Relaxed point defects in SnV4O12 (C2)

Each is one defect in a periodic cell, named by the atoms that it adds and removes. Nearby atoms may have rearranged, and its site needn't be the most stable one. Unless it was free, the lattice is the bulk crystal's, which may come from another functional.

Co in place of one Sn atom (CoO48Sn3V16, charge -3, atomic moments summing to 2 μB), loosely relaxed in r2SCAN:
68
Lattice="-10.2141 0 -0.0885 -2.0557 8.9005 5.4945 2.0557 8.9005 -5.4945" pbc="T T T"
O -1.94 8.266 -4.428
O -5.039 8.323 -3.901
O -7.739 8.86 -3.645
O -7.466 6.043 -2.981
O -2.395 10.545 -2.899
V -6.311 9.037 -2.813
V -1.974 8.994 -2.783
V -1.122 4.537 -2.723
V -1.134 13.399 -2.73
O -0.714 6.085 -2.555
O -6.064 10.631 -2.626
O -5.521 4.446 -2.027
O -0.459 8.938 -1.982
O -5.539 13.409 -2.027
O -8.199 3.696 -1.764
O -3.146 8.188 -1.652
O -8.221 12.696 -1.728
O -6.265 8.219 -1.162
O -1.119 3.827 -1.074
O -1.119 12.644 -1.091
O -8.81 7.34 -0.374
O -8.688 10.221 -0.403
O -3.611 14.722 -0.352
O -8.768 1.369 -0.335
O -3.701 2.865 -0.332
O -3.63 5.752 -0.296
O -3.715 11.864 -0.339
O -8.757 16.327 -0.347
V -8.164 2.898 -0.19
V -8.126 11.82 -0.206
V -3.04 16.334 -0.159
V -3.044 7.345 -0.117
Sn -5.108 4.327 -0.045
V -7.17 7.345 0.03
Sn -0.001 8.842 0.001
Sn -5.107 13.367 -0.044
Co -0.001 17.738 0
V -2.051 2.897 0.099
V -2.087 11.82 0.118
V -7.172 16.336 0.074
O -1.448 1.367 0.244
O -6.513 2.864 0.241
O -6.586 5.751 0.21
O -1.404 7.339 0.287
O -1.527 10.221 0.319
O -6.498 11.865 0.252
O -6.603 14.722 0.266
O -1.456 16.324 0.264
O -9.094 3.827 0.984
O -9.095 12.646 1.001
O -3.948 8.221 1.074
O -7.068 8.188 1.565
O -1.99 12.699 1.637
O -2.013 3.693 1.673
O -4.692 4.441 1.937
O -9.755 8.935 1.895
O -4.674 13.405 1.939
O -9.501 6.084 2.464
O -4.15 10.63 2.542
V -9.091 4.537 2.634
V -9.079 13.402 2.638
V -8.24 8.994 2.694
V -3.902 9.035 2.727
O -7.82 10.546 2.807
O -2.747 6.041 2.885
O -2.472 8.858 3.556
O -5.173 8.321 3.814
O -8.274 8.268 4.34

Co in place of one Sn atom (CoO48Sn3V16, charge -2, atomic moments summing to 3 μB), relaxed in r2SCAN:
68
Lattice="-10.2141 0 -0.0885 -2.0557 8.9005 5.4945 2.0557 8.9005 -5.4945" pbc="T T T"
O -1.937 8.288 -4.425
O -5.048 8.294 -3.902
O -7.745 8.873 -3.662
O -7.462 6.052 -2.958
O -2.352 10.552 -2.886
V -7.035 4.508 -2.846
V -6.317 9.028 -2.824
V -1.953 8.996 -2.786
V -1.131 4.521 -2.721
O -6.044 10.618 -2.653
O -0.734 6.071 -2.566
O -5.534 4.452 -2.024
O -0.451 8.909 -1.963
O -5.535 13.372 -2.027
O -8.201 3.702 -1.764
O -3.116 8.196 -1.658
O -8.225 12.68 -1.718
O -6.273 8.23 -1.15
O -1.112 3.815 -1.074
O -1.12 12.684 -1.069
O -8.808 7.36 -0.375
O -8.724 10.241 -0.384
O -8.76 16.314 -0.361
O -8.741 1.358 -0.337
O -3.703 2.879 -0.334
O -3.637 5.774 -0.308
O -3.697 11.857 -0.325
O -3.614 14.717 -0.338
V -8.159 2.89 -0.186
V -8.142 11.829 -0.199
V -3.035 16.329 -0.152
V -3.047 7.358 -0.122
Sn -5.107 4.334 -0.045
V -7.167 7.356 0.034
Sn 0 8.833 0.001
Sn -5.107 13.362 -0.045
Co -0.001 17.722 0
V -2.054 2.891 0.097
V -2.071 11.829 0.11
V -7.179 16.328 0.065
O -1.475 1.357 0.249
O -6.51 2.877 0.245
O -6.581 5.771 0.221
O -6.516 11.857 0.236
O -6.602 14.715 0.25
O -1.406 7.359 0.287
O -1.491 10.24 0.298
O -1.454 16.313 0.276
O -9.101 3.814 0.984
O -9.093 12.684 0.979
O -3.94 8.233 1.062
O -7.098 8.193 1.571
O -1.987 12.682 1.628
O -2.011 3.703 1.674
O -4.678 4.447 1.935
O -9.762 8.906 1.877
O -4.679 13.368 1.938
O -9.481 6.069 2.474
V -9.082 4.521 2.632
O -4.17 10.619 2.565
V -8.26 8.996 2.698
V -3.897 9.03 2.737
V -3.178 4.508 2.756
O -7.86 10.552 2.794
O -2.753 6.053 2.866
O -2.468 8.875 3.575
O -5.165 8.297 3.816
O -8.278 8.29 4.338

Co in place of one Sn atom (CoO48Sn3V16, atomic moments summing to 0.9 μB), loosely relaxed in r2SCAN:
68
Lattice="-10.2141 0 -0.0885 -2.0557 8.9005 5.4945 2.0557 8.9005 -5.4945" pbc="T T T"
O -1.859 8.339 -4.452
O -5.087 8.299 -3.888
O -7.837 8.831 -3.805
O -7.488 6.015 -2.908
V -6.389 8.989 -2.863
O -2.382 10.544 -2.859
V -7.068 4.466 -2.822
V -1.951 9 -2.771
V -1.129 4.553 -2.721
O -6.124 10.571 -2.725
O -0.727 6.096 -2.554
O -5.565 4.388 -2.008
O -0.448 8.937 -1.961
O -5.537 13.411 -2.018
O -8.231 3.623 -1.729
O -8.219 12.712 -1.725
O -3.108 8.175 -1.648
O -6.33 8.255 -1.212
O -1.132 3.798 -1.066
O -1.107 12.69 -1.08
O -8.82 7.354 -0.369
O -8.708 10.258 -0.394
O -8.849 1.251 -0.293
O -3.656 2.839 -0.329
O -3.646 5.773 -0.289
O -3.693 11.919 -0.322
O -3.567 14.799 -0.281
O -8.906 16.412 -0.323
V -8.204 2.821 -0.167
V -8.148 11.854 -0.199
V -3.033 7.345 -0.11
V -2.954 16.384 -0.134
Sn -5.107 4.299 -0.044
V -7.182 7.343 0.022
Sn -0.001 8.861 0.001
Sn -5.107 13.415 -0.044
V -7.26 16.383 0.046
Co 0 17.764 0.001
V -2.008 2.822 0.078
V -2.066 11.854 0.11
O -1.365 1.251 0.207
O -6.557 2.837 0.24
O -6.573 5.77 0.201
O -6.521 11.918 0.234
O -6.649 14.798 0.194
O -1.308 16.412 0.236
O -1.395 7.354 0.28
O -1.508 10.257 0.308
O -9.08 3.797 0.977
O -9.107 12.689 0.99
O -3.883 8.258 1.123
O -1.982 3.625 1.638
O -7.106 8.173 1.56
O -1.995 12.713 1.636
O -4.649 4.385 1.919
O -9.765 8.935 1.873
O -4.677 13.409 1.931
O -9.487 6.095 2.462
V -9.083 4.552 2.631
O -4.089 10.572 2.639
V -3.144 4.467 2.733
V -8.262 9 2.682
O -2.726 6.016 2.816
V -3.824 8.991 2.775
O -7.83 10.543 2.767
O -2.376 8.834 3.718
O -5.126 8.3 3.801
O -8.355 8.34 4.364

In in place of one Sn atom (InO48Sn3V16, charge -1), relaxed in r2SCAN:
68
Lattice="-10.2141 0 -0.0885 -2.0557 8.9005 5.4945 2.0557 8.9005 -5.4945" pbc="T T T"
O -1.965 8.192 -4.429
O -5.026 8.25 -3.918
O -7.689 8.967 -3.532
O -7.425 6.113 -3.047
O -2.298 10.545 -2.999
V -7.042 4.565 -2.857
V -6.198 9.017 -2.768
V -1.935 8.99 -2.815
V -1.109 4.524 -2.724
O -5.804 10.569 -2.581
O -0.745 6.078 -2.538
O -5.553 4.507 -2.021
O -0.45 8.909 -1.97
O -5.565 13.358 -2.018
O -8.224 3.833 -1.723
O -3.126 8.265 -1.664
O -8.237 12.699 -1.703
O -1.095 3.742 -1.1
O -6.198 8.215 -1.117
O -1.115 12.658 -1.093
O -8.662 1.369 -0.43
O -3.623 5.8 -0.359
O -8.782 7.388 -0.381
O -8.746 10.248 -0.392
O -3.646 14.661 -0.378
O -8.721 16.2 -0.386
O -3.699 2.946 -0.338
O -3.685 11.804 -0.33
V -8.148 2.935 -0.206
V -8.163 11.827 -0.192
V -3.078 16.252 -0.154
V -3.063 7.389 -0.149
In -10.212 17.704 -0.089
Sn -5.108 4.399 -0.045
Sn -0.001 8.828 0
Sn -5.106 13.268 -0.044
V -2.067 2.93 0.111
V -7.151 7.39 0.064
V -2.055 11.82 0.105
V -7.128 16.258 0.071
O -6.515 2.945 0.242
O -6.533 11.809 0.243
O -1.556 1.362 0.329
O -6.592 5.8 0.274
O -1.432 7.385 0.294
O -1.477 10.24 0.308
O -6.558 14.668 0.295
O -1.485 16.198 0.303
O -9.117 3.738 1.012
O -4.019 8.211 1.031
O -9.101 12.669 1.004
O -1.992 3.818 1.633
O -7.089 8.264 1.58
O -1.978 12.694 1.615
O -4.661 4.495 1.931
O -9.765 8.907 1.882
O -4.649 13.349 1.932
O -9.47 6.076 2.439
O -4.405 10.563 2.499
V -9.103 4.524 2.634
V -8.28 8.994 2.726
V -4.014 9.009 2.683
V -3.172 4.553 2.767
O -7.919 10.551 2.902
O -2.788 6.101 2.954
O -2.522 8.954 3.443
O -5.186 8.244 3.835
O -8.25 8.202 4.343

In in place of one Sn atom (InO48Sn3V16, charge +1), loosely relaxed in r2SCAN:
68
Lattice="-10.2141 0 -0.0885 -2.0557 8.9005 5.4945 2.0557 8.9005 -5.4945" pbc="T T T"
O -2.065 8.266 -4.354
O -5.219 7.865 -3.881
O -7.688 8.919 -3.437
O -7.371 6.237 -2.875
O -2.304 10.6 -2.898
V -6.588 7.85 -2.849
V -6.971 4.54 -2.723
V -1.161 4.668 -2.694
V -1.922 9.053 -2.73
O -0.825 6.221 -2.468
O -5.489 13.054 -2.068
O -5.534 4.507 -1.895
O -0.423 8.985 -1.881
O -8.138 3.751 -1.7
O -8.169 12.783 -1.664
O -3.105 8.342 -1.565
O -6.161 8.21 -1.173
O -1.139 3.859 -1.079
O -0.965 12.79 -0.981
O -3.69 14.794 -0.455
O -8.484 1.203 -0.348
O -3.634 5.871 -0.285
O -8.689 7.502 -0.303
O -8.712 10.357 -0.3
O -3.529 11.866 -0.296
V -8.067 2.813 -0.155
V -8.095 11.913 -0.154
V -7.224 16.157 -0.159
O -3.66 3.042 -0.139
V -3.052 7.464 -0.061
Sn -4.985 13.27 -0.095
O -9.131 16.079 -0.075
V -3.187 16.404 -0.127
In -0.137 0.116 0.008
Sn -10.197 8.91 -0.011
O -6.537 14.654 0.067
Sn -5.061 4.473 0.174
V -7.083 7.488 0.183
O -6.465 11.831 0.224
V -1.92 11.957 0.213
V -2.016 3.174 0.267
O -6.474 2.982 0.353
O -6.564 5.88 0.353
O -1.422 7.491 0.41
O -1.607 16.422 0.378
O -1.331 10.396 0.486
O -1.424 1.657 0.624
O -9.113 3.523 1.033
O -4.045 8.259 1.101
O -8.954 12.801 1.151
O -6.974 8.442 1.623
O -1.957 4.206 1.701
O -1.953 12.887 1.695
O -4.666 13.48 1.889
O -9.644 8.917 1.952
O -4.659 4.607 2.135
O -9.107 6.015 2.311
O -4.608 10.667 2.362
V -9.002 4.44 2.602
V -4.126 9.175 2.699
V -8.194 9.115 2.805
V -3.145 4.777 2.927
O -7.956 10.692 3.002
O -2.919 6.345 3.174
O -2.643 9.297 3.501
O -5.286 8.485 3.913
O -10.568 6.994 4.104
O -8.213 8.274 4.422

In in place of one Sn atom (InO48Sn3V16, charge +3), loosely relaxed in r2SCAN:
68
Lattice="-10.2141 0 -0.0885 -2.0557 8.9005 5.4945 2.0557 8.9005 -5.4945" pbc="T T T"
In 1.74 9.241 -5.207
O -0.42 8.266 -4.774
O -5.057 8.095 -3.891
O -2.311 9.761 -3.835
O -6.783 6.036 -3.362
O -7.619 8.868 -3.434
V -1.538 8.585 -3.093
O -0.983 6.565 -2.87
V -1.112 4.919 -2.826
V -6.114 9.119 -2.724
O -5.768 10.686 -2.746
O -5.401 4.058 -2.125
O -0.411 9.302 -2.02
O -5.493 13.488 -2.012
O -8.09 3.874 -1.791
O -2.895 8.173 -1.837
O -8.13 12.748 -1.76
O -1.071 12.643 -1.197
O -1.025 4.355 -1.146
O -6.114 8.402 -1.057
V -2.515 16.082 -0.662
O -8.751 16.507 -0.627
O -8.744 7.446 -0.541
O -8.536 10.202 -0.517
O -9.641 15.357 -0.43
O -8.74 1.549 -0.286
O -3.661 5.902 -0.34
V -8.037 11.771 -0.273
O -3.604 11.921 -0.295
O -3.579 14.827 -0.266
V -8.087 3.051 -0.166
O -3.442 3.15 -0.214
V -3.003 7.494 -0.248
Sn -5.034 4.401 -0.066
O -6.577 5.739 -0.147
V -7.121 7.364 -0.084
Sn 0.027 8.932 -0.086
Sn -5.04 13.351 -0.019
O -6.448 2.931 0.197
V -1.88 3.607 0.224
O -1.368 7.467 0.234
O -6.421 11.824 0.167
V -1.977 11.958 0.158
O -6.716 14.635 0.259
O -0.616 15.876 0.302
O -1.368 10.417 0.407
O -1.112 2.227 0.689
V -7.878 15.71 0.801
O -3.869 8.42 0.956
O -8.962 4.028 1.059
O -9.028 12.402 1.061
O -7.12 7.887 1.588
O -1.968 13 1.594
O -2.036 4.621 1.705
O -9.682 9.064 1.791
O -4.747 4.431 1.977
O -4.663 13.446 1.958
O -4.702 10.595 2.509
O -9.429 6.313 2.58
V -8.627 7.986 2.595
V -4.203 9.085 2.635
V -8.896 13.254 2.598
V -9.025 4.663 2.686
V -3.352 4.764 2.862
O -3.498 6.326 3.453
O -5.408 8.109 3.63
O -2.947 8.992 3.797
O -8.336 8.498 4.073

In in place of one Sn atom (InO48Sn3V16, atomic moments summing to 0.8 μB), loosely relaxed in r2SCAN:
68
Lattice="-10.2141 0 -0.0885 -2.0557 8.9005 5.4945 2.0557 8.9005 -5.4945" pbc="T T T"
O -1.963 8.184 -4.434
O -5.009 8.227 -3.902
O -7.652 8.982 -3.484
O -7.461 6.135 -3.057
O -2.293 10.544 -3.009
V -7.065 4.588 -2.85
V -1.929 8.991 -2.819
V -1.097 4.518 -2.718
V -6.135 8.978 -2.734
O -5.737 10.544 -2.563
O -0.737 6.072 -2.53
O -5.577 4.533 -2.013
O -0.444 8.906 -1.976
O -5.574 13.344 -2.018
O -8.238 3.842 -1.713
O -3.124 8.271 -1.667
O -8.242 12.705 -1.694
O -1.096 3.709 -1.105
O -6.156 8.197 -1.102
O -1.114 12.665 -1.1
O -8.675 1.36 -0.419
O -3.618 5.796 -0.376
O -8.763 7.394 -0.376
O -8.749 10.255 -0.388
O -3.644 14.652 -0.365
O -8.73 16.201 -0.371
O -3.694 2.945 -0.327
O -3.682 11.796 -0.331
V -8.154 2.934 -0.206
V -3.058 7.38 -0.164
V -8.172 11.833 -0.179
Sn -10.211 8.828 -0.09
V -3.077 16.24 -0.147
In -10.211 17.701 -0.076
Sn -5.106 4.397 -0.04
Sn -5.106 13.251 -0.04
V -2.063 2.924 0.127
V -7.14 7.389 0.086
V -2.049 11.819 0.097
V -7.13 16.245 0.066
O -6.523 2.95 0.246
O -6.537 11.802 0.247
O -1.546 1.349 0.344
O -6.587 5.803 0.301
O -1.432 7.381 0.287
O -1.477 10.237 0.3
O -6.557 14.661 0.29
O -1.479 16.202 0.302
O -9.118 3.718 1.029
O -4.035 8.188 1.029
O -9.104 12.675 1.022
O -1.979 3.829 1.635
O -7.083 8.278 1.589
O -1.977 12.683 1.616
O -4.638 4.525 1.934
O -9.767 8.909 1.884
O -4.641 13.328 1.94
O -9.474 6.085 2.441
O -4.461 10.536 2.484
V -9.117 4.531 2.639
V -8.286 8.998 2.732
V -4.063 8.97 2.659
V -3.15 4.579 2.772
O -7.925 10.553 2.921
O -2.749 6.124 2.975
O -2.553 8.974 3.418
O -5.196 8.22 3.82
O -8.257 8.194 4.347

In in place of one Sn atom (InO48Sn3V16, charge +2, atomic moments summing to 0.9 μB), loosely relaxed in r2SCAN:
68
Lattice="-10.2141 0 -0.0885 -2.0557 8.9005 5.4945 2.0557 8.9005 -5.4945" pbc="T T T"
O -2.017 8.32 -4.358
O -5.236 7.806 -3.875
O -7.72 8.852 -3.513
O -7.434 6.185 -2.963
V -6.662 7.775 -2.869
O -2.259 10.627 -2.881
V -6.957 13.233 -2.885
V -7 4.476 -2.741
V -1.174 4.77 -2.708
V -1.891 9.08 -2.707
O -0.907 6.34 -2.516
O -5.479 13.043 -2.065
O -5.576 4.502 -1.904
O -0.411 9.02 -1.818
O -8.137 3.659 -1.719
O -8.147 12.63 -1.653
O -3.107 8.379 -1.567
O -6.272 8.132 -1.202
O -1.143 3.997 -1.076
O -0.936 12.886 -0.964
O -3.721 14.83 -0.449
O -8.477 1.106 -0.34
O -3.71 5.928 -0.279
O -3.441 11.871 -0.274
O -9.085 16.048 -0.303
V -8.047 2.73 -0.164
O -3.649 3.103 -0.153
O -8.769 7.415 -0.228
O -8.595 10.224 -0.22
V -3.092 7.509 -0.06
V -8.035 11.803 -0.12
Sn -4.928 13.228 -0.112
V -7.138 16.152 -0.097
V -3.176 16.431 -0.13
In -0.221 0.234 -0.002
O -6.573 14.619 0.024
Sn -10.208 8.906 0.053
Sn -5.085 4.477 0.181
V -7.153 7.409 0.195
O -6.401 11.799 0.238
O -6.456 2.921 0.325
V -2.014 3.288 0.262
O -6.651 5.799 0.35
V -1.841 12.035 0.253
O -1.57 16.454 0.324
O -1.474 7.543 0.464
O -1.415 1.777 0.636
O -1.196 10.504 0.562
O -9.086 3.439 1.024
O -4.093 8.336 1.072
O -8.935 12.713 1.15
O -6.976 8.347 1.641
O -1.955 4.281 1.715
O -1.929 13.005 1.711
O -4.671 13.498 1.865
O -9.615 8.892 2.028
O -4.678 4.625 2.14
O -9.238 5.901 2.341
O -4.648 10.708 2.384
V -4.157 9.215 2.683
V -8.135 9.072 2.83
V -3.165 4.829 2.927
O -7.855 10.642 2.997
O -2.936 6.404 3.142
O -2.661 9.336 3.481
O -5.301 8.512 3.909
O -10.53 7.123 3.986
O -8.14 8.237 4.492

Mn in place of one V atom (MnO48Sn4V15, charge +2), loosely relaxed in r2SCAN:
68
Lattice="-10.2141 0 -0.0885 -2.0557 8.9005 5.4945 2.0557 8.9005 -5.4945" pbc="T T T"
O -1.923 8.161 -4.439
O -5.005 8.226 -3.944
O -7.684 8.824 -3.643
O -7.446 6.062 -3.005
O -2.28 10.545 -3.013
V -7.052 4.523 -2.848
V -6.204 8.996 -2.816
V -1.912 8.995 -2.818
O -5.897 10.574 -2.723
V -1.152 13.382 -2.709
V -1.04 4.499 -2.607
O -0.579 6.014 -2.397
O -5.688 13.411 -2.148
O -5.581 4.461 -2.01
O -0.424 8.927 -1.972
O -8.195 12.741 -1.869
O -8.248 3.776 -1.686
O -3.093 8.271 -1.665
O -6.197 8.255 -1.165
O -1.109 12.626 -1.051
O -1.032 3.681 -0.985
O -3.702 14.69 -0.452
O -3.694 2.928 -0.351
O -3.626 5.806 -0.363
O -8.755 7.406 -0.362
O -8.747 10.295 -0.41
O -8.734 16.317 -0.428
O -8.805 1.416 -0.308
O -3.722 11.868 -0.307
V -8.185 2.959 -0.166
V -3.053 7.387 -0.152
V -8.164 11.848 -0.224
V -3.078 16.267 -0.192
Sn -5.087 4.407 -0.04
V -7.119 7.402 0.04
Sn -0.024 8.811 -0.005
V -7.116 16.298 0.026
Sn -0.041 17.68 -0.009
V -2.08 2.853 0.14
V -2.075 11.809 0.138
O -6.51 11.86 0.092
O -6.583 14.663 0.146
O -6.596 5.796 0.249
Sn -5.06 13.32 0.167
O -1.447 16.201 0.237
O -1.54 1.257 0.339
O -6.571 2.934 0.254
O -1.424 7.355 0.303
O -1.5 10.227 0.332
O -9.054 12.712 0.946
O -3.993 8.22 1.049
O -9.151 3.906 1.126
O -7.055 8.276 1.561
O -2.025 3.701 1.67
O -1.988 12.674 1.655
O -4.699 4.459 1.94
O -9.717 8.85 1.863
O -4.634 13.445 2.098
O -9.58 6.093 2.485
O -4.316 10.581 2.489
Mn -9.158 4.595 2.629
V -8.233 9.048 2.683
V -3.977 9.022 2.674
O -7.942 10.628 2.771
O -2.754 6.011 2.944
O -2.49 8.915 3.518
O -5.175 8.297 3.825
O -8.249 8.263 4.326

Mn in place of one V atom (MnO48Sn4V15, charge -2, atomic moments summing to 3.8 μB), loosely relaxed in r2SCAN:
68
Lattice="-10.2141 0 -0.0885 -2.0557 8.9005 5.4945 2.0557 8.9005 -5.4945" pbc="T T T"
O -2.022 8.24 -4.484
O -5.078 8.311 -3.909
O -7.754 8.926 -3.598
O -7.402 6.023 -3.17
O -2.404 10.562 -2.988
V -2.056 8.999 -2.836
V -1.051 4.592 -2.73
V -6.276 8.988 -2.744
O -0.688 6.147 -2.539
O -5.884 10.529 -2.517
O -5.498 4.445 -2.007
O -0.58 8.879 -2.038
O -5.429 13.468 -2.026
O -8.119 12.788 -1.79
O -3.215 8.236 -1.668
O -8.228 3.795 -1.646
O -1.086 3.784 -1.099
O -6.246 8.133 -1.15
O -1.078 12.705 -1.118
O -8.802 10.125 -0.631
O -8.715 1.299 -0.403
O -8.83 7.289 -0.38
O -8.831 16.257 -0.37
O -3.646 2.93 -0.315
O -3.61 5.793 -0.322
O -3.61 11.876 -0.312
O -3.624 14.718 -0.316
V -8.146 2.902 -0.171
Mn -8.097 11.738 -0.217
V -3.093 16.306 -0.154
Sn -5.117 4.365 -0.064
V -3.072 7.388 -0.148
Sn 0.019 8.87 -0.057
Sn -10.208 17.743 -0.082
Sn -5.134 13.279 -0.045
V -2.017 2.952 0.105
V -7.211 7.328 0.061
V -1.993 11.868 0.117
V -7.2 16.288 0.088
O -1.464 1.363 0.312
O -6.509 2.901 0.281
O -6.598 5.764 0.296
O -1.438 7.429 0.255
O -1.506 10.26 0.292
O -6.583 14.751 0.343
O -1.466 16.326 0.288
O -6.448 11.913 0.383
O -9.087 3.701 1.019
O -4.018 8.223 1.054
O -9.121 12.467 1.178
O -1.954 3.835 1.61
O -7.11 8.237 1.554
O -1.92 12.738 1.64
O -4.617 4.466 1.907
O -9.792 8.965 1.87
O -4.578 13.438 1.938
O -9.407 6.142 2.396
O -4.391 10.556 2.511
V -9.076 13.377 2.627
V -9.02 4.585 2.656
V -8.313 8.936 2.714
V -4.017 9.005 2.687
V -3.138 4.576 2.75
O -2.804 6.141 2.915
O -7.876 10.449 3.008
O -2.535 8.936 3.529
O -5.214 8.253 3.804
O -8.299 8.14 4.35

Mn in place of one V atom (MnO48Sn4V15, charge -1, atomic moments summing to 2.9 μB), loosely relaxed in r2SCAN:
68
Lattice="-10.2141 0 -0.0885 -2.0557 8.9005 5.4945 2.0557 8.9005 -5.4945" pbc="T T T"
O -1.951 8.233 -4.444
O -5.057 8.286 -3.902
O -7.738 8.904 -3.599
O -7.422 5.976 -3.166
O -2.316 10.555 -2.972
V -6.253 9.008 -2.762
V -1.954 8.999 -2.799
V -1.121 4.565 -2.738
O -0.773 6.125 -2.559
O -5.891 10.562 -2.578
O -5.444 13.459 -2.053
O -5.546 4.422 -2.04
O -0.481 8.909 -1.96
O -8.226 3.771 -1.699
O -3.149 8.259 -1.66
O -8.128 12.841 -1.686
O -1.11 3.775 -1.1
O -6.236 8.195 -1.146
O -1.114 12.691 -1.113
O -8.732 1.331 -0.375
O -3.626 5.801 -0.362
O -8.809 7.349 -0.367
O -8.744 10.179 -0.44
O -8.796 16.279 -0.375
O -3.667 2.929 -0.327
O -3.652 11.844 -0.32
O -3.624 14.701 -0.314
V -8.162 2.927 -0.18
Mn -8.147 11.782 -0.233
Sn -5.116 4.378 -0.079
V -3.062 7.385 -0.148
Sn -10.206 8.863 -0.062
Sn -5.131 13.276 -0.067
V -3.064 16.285 -0.139
Sn -10.211 17.739 -0.085
V -2.039 2.936 0.105
V -7.181 7.368 0.063
V -2.028 11.853 0.114
V -7.168 16.291 0.083
O -6.504 11.855 0.234
O -1.477 1.349 0.309
O -6.527 2.925 0.26
O -6.589 5.791 0.253
O -1.433 7.403 0.289
O -1.499 10.258 0.322
O -6.577 14.73 0.308
O -1.433 16.289 0.287
O -9.091 3.766 1.013
O -9.183 12.45 1.041
O -4.011 8.217 1.05
O -1.967 3.811 1.618
O -7.097 8.243 1.576
O -1.976 12.733 1.63
O -4.638 4.468 1.893
O -9.787 8.936 1.929
O -4.651 13.369 1.918
O -9.408 6.152 2.434
O -4.382 10.54 2.52
V -9.09 13.332 2.577
V -9.033 4.598 2.657
V -3.163 4.559 2.746
V -8.283 8.969 2.735
V -4.005 8.989 2.691
O -2.809 6.118 2.913
O -7.882 10.505 2.955
O -2.518 8.921 3.527
O -5.191 8.241 3.827
O -8.262 8.196 4.377

Mn in place of one V atom (MnO96Sn8V31, atomic moments summing to 1.9 μB), loosely relaxed in r2SCAN:
136
Lattice="8.1584 -8.9005 5.583 -8.1584 -8.9005 -5.583 12.2698 0 -5.406" pbc="T T T"
O 4.569 -8.896 -9.007
V 0.117 -8.814 -8.307
V 6.062 -8.835 -8.176
O 6.465 -7.296 -7.995
O 1.603 -8.886 -7.468
O 6.723 -4.456 -7.483
O 6.703 -13.332 -7.415
O -1.07 -9.549 -7.163
O 9.146 -9.55 -7.07
O 6.061 -9.613 -6.535
O 8.643 -12.009 -5.759
O 3.482 -10.427 -5.775
O 3.54 -7.559 -5.819
O 8.594 -5.972 -5.757
O 8.632 -3.11 -5.787
O 8.588 -14.873 -5.734
V -0.999 -10.426 -5.649
V 9.213 -10.426 -5.556
V 4.131 -5.98 -5.628
V 9.208 -1.529 -5.564
Sn 2.06 -8.963 -5.499
Sn 7.152 -4.527 -5.488
Sn 7.159 -13.419 -5.445
V 0.009 -5.973 -5.386
Sn 12.269 -0.061 -5.39
V 10.217 -14.875 -5.295
V 5.111 -10.433 -5.335
V 10.219 -5.975 -5.307
O 5.728 -14.873 -5.157
O 0.63 -10.421 -5.214
O 0.574 -7.559 -5.183
O 5.753 -6.002 -5.171
O 5.663 -3.121 -5.174
O 10.78 -16.46 -5.084
O 5.673 -12.018 -5.127
O 10.844 -10.423 -5.118
O 10.786 -7.559 -5.096
O 10.837 -1.524 -5.125
O 3.155 -14.05 -4.374
O -1.939 -9.594 -4.446
O 8.273 -9.594 -4.354
O 3.191 -5.138 -4.424
O 8.267 -0.697 -4.361
O 13.381 -5.144 -4.309
O 13.361 -14.051 -4.209
O 0.077 -13.996 -3.874
O -5.024 -9.572 -3.919
O 0.084 -5.093 -3.875
O 10.282 -13.991 -3.788
O 5.182 -9.551 -3.824
O 10.283 -5.097 -3.794
O 7.611 -13.335 -3.475
O 2.509 -8.886 -3.526
O 7.607 -4.435 -3.514
O 12.726 -8.887 -3.433
O -2.306 -7.261 -2.99
O 2.802 -2.818 -2.955
O 7.902 -16.163 -2.904
O 2.78 -11.722 -2.919
O 7.9 -7.259 -2.902
O 13.002 -2.813 -2.853
O 12.977 -11.678 -2.829
V -1.937 -8.812 -2.809
V 3.176 -4.369 -2.778
V -1.112 -13.261 -2.729
V 3.146 -13.273 -2.731
Mn 13.377 -13.193 -2.659
V 3.994 -8.81 -2.685
V 8.273 -8.809 -2.718
V -1.097 -4.354 -2.727
V 9.083 -4.362 -2.661
V 13.375 -4.363 -2.67
V 9.099 -13.258 -2.641
V 14.214 -8.795 -2.595
O 4.368 -16.166 -2.502
O -0.739 -11.71 -2.549
O 9.472 -11.707 -2.46
O 4.368 -7.26 -2.506
O -0.727 -2.802 -2.546
O 9.457 -2.812 -2.479
O 14.584 -7.246 -2.413
O -0.45 -8.886 -1.972
O 4.638 -13.342 -1.903
O 9.76 -8.88 -1.88
O 4.659 -4.437 -1.932
O 1.969 -13.983 -1.555
O 12.248 -14.019 -1.574
O 7.086 -9.548 -1.574
O 1.989 -5.102 -1.629
O 17.301 -9.544 -1.49
O 12.189 -5.096 -1.52
O -1.108 -14.044 -1.091
O -1.099 -5.142 -1.094
O 4 -0.7 -1.053
O 9.112 -14.045 -1.006
O 3.999 -9.595 -1.047
O 14.208 -9.594 -0.966
O 9.095 -5.141 -1.019
O 1.474 -16.441 -0.268
O 6.585 -12.009 -0.261
O 1.428 -10.426 -0.269
O 1.484 -7.559 -0.31
O 6.591 -3.11 -0.27
O 1.425 -1.519 -0.286
O 6.536 -14.871 -0.234
O 11.638 -10.421 -0.205
O 11.693 -7.556 -0.214
O 6.534 -5.975 -0.24
V 7.155 -10.424 -0.059
V 2.051 -5.973 -0.11
V 2.035 -14.857 -0.034
Sn -0.001 -8.964 -0.003
V 12.255 -5.97 -0.003
Sn 5.108 -4.518 0.041
Sn 5.105 -13.419 0.063
Sn 10.21 -8.964 0.091
V 3.055 -1.534 0.146
V 3.061 -10.422 0.158
V 13.265 -10.428 0.236
V 8.164 -5.971 0.193
O 3.68 -5.975 0.327
O 3.62 -3.12 0.347
O 3.67 -14.865 0.374
O 3.626 -12.004 0.378
O 8.785 -10.423 0.375
O 8.729 -7.556 0.4
O 6.218 -9.59 1.145
O 3.127 -9.539 1.67
O 13.34 -9.558 1.751
O 5.57 -13.33 2.028
O 5.562 -4.434 2.012
O 10.666 -8.888 2.06
O 5.849 -7.255 2.598
V 6.225 -8.805 2.781
V 12.154 -8.816 2.897
O 7.709 -8.874 3.625
